Relaxed structures: P4/mbm Nb3Si2(100) on Fm-3m TiN(100)

2 cells of Nb3Si2(100) on 5 of TiN(100), with [001] along [01-3]; the film is strained by −0.4% and −4.3% in the plane and +1.9% along its normal. The learned potential PET-MAD placed the film on the substrate, for up to three pairs of terminations. DFT then relaxed up to 6 Å on each side of the interface, with the rest of the substrate held and the rest of the film rigid, and the same atoms of each slab alone.

The interface (30 N, 24 Nb, 16 Si and 30 Ti atoms), relaxed in r2SCAN+rVV10:
100
Lattice="2.9929 5.9858 0 -5.9858 2.9929 0 0 0 38.4" pbc="T T F"
N -5.984 2.993 6.544
N -2.991 2.993 6.544
N 0.001 2.993 6.544
N -2.991 5.985 6.544
N 0.001 5.985 6.544
Ti -1.496 1.494 6.726
Ti -4.489 4.487 6.726
Ti -1.496 4.487 6.726
Ti 1.497 4.487 6.726
Ti -1.496 7.48 6.726
N -1.497 1.495 8.707
Ti -2.995 2.991 8.727
Ti -0.002 2.991 8.727
N -4.49 4.488 8.707
N -1.497 4.488 8.707
N 1.496 4.488 8.707
Ti -2.995 5.984 8.727
Ti -0.002 5.984 8.727
Ti 2.991 5.984 8.727
N -1.497 7.481 8.707
Ti -1.499 1.496 10.807
N -2.993 2.992 10.837
N 0 2.992 10.837
Ti -4.492 4.489 10.807
Ti -1.499 4.489 10.807
Ti 1.494 4.489 10.807
N -2.993 5.984 10.837
N 0 5.985 10.837
N 2.992 5.984 10.837
Ti -1.499 7.482 10.807
N -1.501 1.499 12.909
Ti -2.988 2.985 12.949
Ti -0.007 3.006 12.932
N -4.494 4.493 12.921
N 1.491 4.486 12.928
Ti -2.988 5.984 12.941
Ti -0.005 5.977 12.94
Ti 2.981 5.991 12.941
N -1.499 7.484 12.926
N -1.498 4.485 12.952
N -0.006 0.007 15.004
Ti -1.541 1.511 15.005
Ti -4.506 4.499 15.049
Ti 1.497 4.496 15.046
N -2.991 5.978 15.019
N -3.007 3.004 15.082
N -0.001 2.998 15.084
Ti -1.467 4.479 15.106
N -0.009 5.983 15.092
Ti -1.493 7.47 15.069
Ti -0.072 0.121 16.994
Ti -2.979 5.908 17.043
N -1.52 1.512 17.096
N -4.503 4.488 17.107
Ti -2.982 2.914 17.174
N 1.566 4.497 17.184
Ti 0.026 6.014 17.247
N -1.569 7.474 17.163
Ti -0.032 3.041 17.257
N -1.488 4.511 17.311
Nb -2.939 7.496 19.108
Nb -4.466 4.394 19.192
Nb -1.695 4.74 19.558
Si -0.76 2.381 19.815
Si 0.762 5.586 19.879
Nb -3.3 1.928 20.42
Nb -0.2 0.371 21.373
Nb 1.123 3.452 21.408
Si -3.584 4.145 21.61
Si -2.266 6.806 21.562
Nb -1.471 2.894 22.451
Nb -0.006 5.856 22.467
Si 0.772 1.749 23.36
Si 2.274 4.753 23.356
Nb -4.169 2.352 23.642
Nb -2.692 5.362 23.737
Nb -1.169 0.857 24.755
Nb 0.327 3.85 24.755
Si -2.212 3.241 25.049
Si -0.716 6.234 25.049
Nb -4.455 4.376 25.921
Nb -2.958 7.369 25.921
Si -0.713 2.515 26.79
Si 0.784 5.508 26.79
Nb -3.264 1.91 27.064
Nb -1.767 4.902 27.064
Nb -0.239 0.402 28.13
Nb 1.257 3.395 28.13
Si -3.72 4.011 28.474
Si -2.223 7.004 28.474
Nb -1.462 2.883 29.322
Nb 0.034 5.876 29.322
Si 0.805 1.747 30.276
Si 2.301 4.74 30.276
Nb -4.144 2.352 30.43
Nb -2.648 5.345 30.43
Nb -1.35 0.954 31.35
Nb 0.146 3.946 31.35
Si -2.251 3.276 31.941
Si -0.754 6.268 31.941

The strained slab of P4/mbm Nb3Si2(100) alone (24 Nb and 16 Si atoms), relaxed in r2SCAN+rVV10:
40
Lattice="2.9929 5.9858 0 -5.9858 2.9929 0 0 0 25.92" pbc="T T F"
Nb -4.415 4.354 6.599
Nb -2.927 7.328 6.6
Si -0.74 2.504 7.041
Si 0.757 5.501 7.041
Nb -3.224 1.877 7.759
Nb -1.723 4.868 7.769
Nb -0.236 0.383 8.567
Nb 1.259 3.377 8.563
Si -3.705 3.987 9.017
Si -2.207 6.982 9.017
Nb -1.475 2.874 9.786
Nb 0.021 5.867 9.786
Si 0.741 1.767 10.665
Si 2.237 4.759 10.665
Nb -4.213 2.371 11.026
Nb -2.717 5.364 11.027
Nb -1.202 0.869 12.077
Nb 0.294 3.862 12.077
Si -2.245 3.253 12.371
Si -0.749 6.246 12.371
Nb -4.488 4.388 13.243
Nb -2.991 7.38 13.243
Si -0.746 2.527 14.112
Si 0.751 5.52 14.112
Nb -3.297 1.921 14.386
Nb -1.8 4.914 14.386
Nb -0.272 0.414 15.452
Nb 1.224 3.407 15.452
Si -3.753 4.022 15.796
Si -2.256 7.015 15.796
Nb -1.495 2.895 16.644
Nb 0.001 5.888 16.644
Si 0.772 1.759 17.599
Si 2.268 4.752 17.599
Nb -4.178 2.363 17.752
Nb -2.681 5.356 17.752
Nb -1.383 0.965 18.672
Nb 0.113 3.958 18.672
Si -2.284 3.287 19.263
Si -0.787 6.28 19.263

The interface (30 N, 24 Nb, 16 Si and 30 Ti atoms), relaxed in r2SCAN+rVV10:
100
Lattice="2.9929 5.9858 0 -5.9858 2.9929 0 0 0 38.4" pbc="T T F"
N -5.984 2.993 6.796
N -2.991 2.993 6.796
N 0.001 2.993 6.796
N -2.991 5.985 6.796
N 0.001 5.985 6.796
Ti -1.496 1.494 6.979
Ti -4.489 4.487 6.979
Ti -1.496 4.487 6.979
Ti 1.497 4.487 6.979
Ti -1.496 7.48 6.979
N -1.497 1.495 8.96
Ti -2.995 2.991 8.98
Ti -0.002 2.991 8.98
N -4.49 4.488 8.96
N -1.497 4.488 8.96
N 1.496 4.488 8.96
Ti -2.995 5.984 8.98
Ti -0.002 5.984 8.98
Ti 2.991 5.984 8.98
N -1.497 7.481 8.96
Ti -1.499 1.496 11.06
N -2.993 2.992 11.089
N 0 2.992 11.089
Ti -4.492 4.489 11.06
Ti -1.499 4.489 11.06
Ti 1.494 4.489 11.06
N -2.993 5.984 11.089
N 0 5.985 11.089
N 2.992 5.984 11.089
Ti -1.499 7.482 11.06
N -1.506 1.496 13.17
Ti -3.005 2.974 13.217
Ti -0.005 3.01 13.216
N -4.493 4.49 13.187
N -1.502 4.487 13.169
N 1.492 4.493 13.18
Ti -2.985 5.986 13.218
Ti -0.011 5.987 13.165
Ti 2.977 5.988 13.217
N -1.503 7.481 13.184
N 0 0.006 15.292
Ti -1.551 1.498 15.279
N 0.005 2.99 15.303
Ti -4.482 4.483 15.334
Ti -1.475 4.501 15.285
Ti 1.471 4.532 15.31
N -3.005 5.984 15.308
N -0.007 5.986 15.276
Ti -1.487 7.44 15.321
N -3.018 2.991 15.356
Ti -0.112 0.119 17.314
Ti 0.004 3.109 17.339
Ti -2.897 5.877 17.349
N -1.549 1.514 17.398
N -4.51 4.491 17.428
N -1.489 4.491 17.385
N 1.541 4.535 17.423
Ti -3.025 2.881 17.451
N -1.531 7.426 17.501
Ti -0.048 5.924 18.119
Nb -3.318 7.55 19.527
Si -1.305 1.138 19.64
Nb -4.681 4.52 19.574
Si 0.076 3.871 19.828
Nb -3.588 2.058 20.545
Nb -2.101 5.06 20.558
Si -5.85 3.173 21.47
Si -4.33 6.195 21.485
Nb 0.594 5.587 21.799
Nb -0.903 2.562 21.856
Nb -3.904 4.086 22.889
Nb -2.407 7.078 22.895
Si -2.895 1.696 23.145
Si -1.376 4.704 23.145
Nb -0.633 0.574 24.029
Nb 0.872 3.578 24.02
Si -4.369 2.441 24.899
Si -2.873 5.434 24.899
Nb -1.828 3.05 25.194
Nb -0.331 6.043 25.194
Nb -4.822 4.546 26.288
Nb -3.325 7.539 26.288
Si -1.375 0.944 26.583
Si 0.121 3.937 26.583
Nb -3.619 2.072 27.438
Nb -2.123 5.065 27.438
Si -5.878 3.202 28.315
Si -4.381 6.195 28.315
Nb -0.924 2.594 28.577
Nb 0.572 5.587 28.577
Nb -3.871 4.069 29.619
Nb -2.374 7.061 29.619
Si -2.856 1.691 29.973
Si -1.36 4.684 29.973
Nb -0.6 0.559 30.853
Nb 0.896 3.552 30.853
Si -4.335 2.43 31.762
Nb -1.715 2.99 31.805
Si -2.838 5.423 31.762
Nb -0.218 5.983 31.805

The strained slab of P4/mbm Nb3Si2(100) alone (24 Nb and 16 Si atoms), relaxed in r2SCAN+rVV10:
40
Lattice="2.9929 5.9858 0 -5.9858 2.9929 0 0 0 25.6" pbc="T T F"
Si -1.446 0.9 6.716
Si 0.051 3.893 6.716
Nb -4.766 4.43 6.707
Nb -3.269 7.423 6.707
Nb -3.677 2.015 7.647
Nb -2.18 5.008 7.647
Si 0.049 0.152 8.525
Si 1.545 3.145 8.525
Nb -0.968 2.532 8.889
Nb 0.528 5.525 8.889
Nb -3.99 4.041 9.943
Nb -2.494 7.034 9.943
Si -2.964 1.659 10.209
Si -1.467 4.652 10.209
Nb -0.708 0.531 11.078
Nb 0.788 3.524 11.078
Si -4.45 2.396 11.959
Si -2.953 5.389 11.959
Nb -1.908 3.005 12.254
Nb -0.412 5.998 12.254
Nb -4.902 4.501 13.348
Nb -3.406 7.494 13.348
Si -1.456 0.899 13.642
Si 0.041 3.892 13.642
Nb -3.7 2.027 14.498
Nb -2.203 5.02 14.498
Si 0.028 0.164 15.375
Si 1.524 3.156 15.375
Nb -1.005 2.549 15.637
Nb 0.492 5.542 15.637
Nb -3.951 4.023 16.679
Nb -2.455 7.016 16.679
Si -2.937 1.645 17.032
Si -1.44 4.638 17.032
Nb -0.681 0.514 17.913
Nb 0.816 3.507 17.913
Si -4.415 2.385 18.822
Si -2.919 5.378 18.822
Nb -1.795 2.945 18.865
Nb -0.299 5.937 18.865

The interface (30 N, 24 Nb, 16 Si and 30 Ti atoms), relaxed in r2SCAN+rVV10:
100
Lattice="2.9929 5.9858 0 -5.9858 2.9929 0 0 0 38.4" pbc="T T F"
N -5.984 2.993 6.699
N -2.991 2.993 6.699
N 0.001 2.993 6.699
N -2.991 5.985 6.699
N 0.001 5.985 6.699
Ti -1.496 1.494 6.881
Ti -4.489 4.487 6.881
Ti -1.496 4.487 6.881
Ti 1.497 4.487 6.881
Ti -1.496 7.48 6.881
N -1.497 1.495 8.862
Ti -2.995 2.991 8.882
Ti -0.002 2.991 8.882
N -4.49 4.488 8.862
N -1.497 4.488 8.862
N 1.496 4.488 8.862
Ti -2.995 5.984 8.882
Ti -0.002 5.984 8.882
Ti 2.991 5.984 8.882
N -1.497 7.481 8.862
Ti -1.499 1.496 10.962
N -2.993 2.992 10.992
N 0 2.992 10.992
Ti -4.492 4.489 10.962
Ti -1.499 4.489 10.962
Ti 1.494 4.489 10.962
N -2.993 5.984 10.992
N 0 5.985 10.992
N 2.992 5.984 10.992
Ti -1.499 7.482 10.962
N -1.5 1.497 13.064
Ti -2.994 2.981 13.09
Ti -0.004 3.003 13.104
N -4.493 4.489 13.078
N -1.502 4.489 13.085
N 1.492 4.487 13.08
Ti -2.989 5.991 13.1
Ti -0.001 5.982 13.102
Ti 2.975 5.989 13.098
N -1.498 7.486 13.079
N -2.991 5.988 15.147
Ti -1.484 1.487 15.171
N -2.992 3.001 15.206
N -0.013 3.002 15.238
Ti -4.522 4.491 15.201
Ti -1.51 4.482 15.211
Ti 1.497 4.473 15.213
N -0.001 5.985 15.25
N 2.985 5.979 15.2
Ti -1.469 7.512 15.202
Ti -2.873 6.004 17.146
N -4.55 4.531 17.244
N -1.502 1.506 17.293
Ti -2.947 2.948 17.268
Ti -0.087 3.029 17.325
Ti 0.018 5.988 17.321
Ti 2.918 5.993 17.263
N -1.451 7.512 17.305
N 1.52 4.442 17.39
N -1.533 4.502 17.431
Si -4.768 4.341 19.1
Si -3.763 7.057 19.198
Nb -2.317 4.731 19.648
Nb -1.216 7.787 19.558
Nb 2.196 6.174 20.682
Si -1.977 2.509 20.773
Nb 0.548 3.176 20.773
Si -0.336 5.663 20.795
Nb -4.195 3.732 21.787
Nb -2.685 6.72 21.787
Si 1.03 4.875 22.646
Si -0.502 1.847 22.659
Nb -1.508 4.254 22.929
Nb -0.026 7.253 22.944
Nb -4.518 5.758 24.056
Nb -3.003 8.743 24.059
Si -3.453 3.367 24.33
Si -1.967 6.339 24.332
Nb -1.215 2.232 25.2
Nb 0.281 5.225 25.2
Si -4.949 4.109 26.069
Si -3.452 7.102 26.069
Nb -2.415 4.703 26.362
Nb -0.919 7.696 26.362
Nb 0.55 3.224 27.399
Nb 2.047 6.217 27.399
Si -1.974 2.615 27.754
Si -0.478 5.607 27.754
Nb -4.179 3.718 28.633
Nb -2.683 6.71 28.633
Si -0.431 1.843 29.378
Si 1.065 4.836 29.378
Nb -1.466 4.231 29.856
Nb 0.031 7.224 29.856
Nb -4.446 5.721 30.664
Nb -2.95 8.714 30.664
Si -3.483 3.369 31.356
Si -1.987 6.362 31.356
Nb -1.161 2.193 31.772
Nb 0.335 5.186 31.772

The strained slab of P4/mbm Nb3Si2(100) alone (24 Nb and 16 Si atoms), relaxed in r2SCAN+rVV10:
40
Lattice="2.9929 5.9858 0 -5.9858 2.9929 0 0 0 25.6" pbc="T T F"
Si -5.001 4.13 6.49
Si -3.505 7.122 6.49
Nb -2.618 4.808 7.075
Nb -1.122 7.801 7.074
Nb 0.56 3.22 8
Nb 2.056 6.213 8.001
Si -1.957 2.607 8.121
Si -0.461 5.6 8.121
Nb -4.236 3.748 9.113
Nb -2.74 6.741 9.113
Si -0.511 1.886 9.95
Si 0.985 4.877 9.95
Nb -1.521 4.26 10.295
Nb -0.024 7.252 10.294
Nb -4.534 5.768 11.372
Nb -3.037 8.761 11.372
Si -3.487 3.372 11.652
Si -1.99 6.365 11.652
Nb -1.244 2.249 12.521
Nb 0.252 5.242 12.521
Si -4.978 4.126 13.39
Si -3.482 7.119 13.39
Nb -2.445 4.72 13.683
Nb -0.948 7.713 13.683
Nb 0.521 3.241 14.72
Nb 2.018 6.234 14.72
Si -2.003 2.631 15.075
Si -0.507 5.624 15.075
Nb -4.208 3.734 15.954
Nb -2.712 6.727 15.954
Si -0.461 1.86 16.699
Si 1.036 4.853 16.699
Nb -1.495 4.247 17.177
Nb 0.002 7.24 17.177
Nb -4.475 5.738 17.985
Nb -2.979 8.731 17.985
Si -3.512 3.386 18.677
Si -2.016 6.379 18.677
Nb -1.19 2.21 19.093
Nb 0.306 5.203 19.093
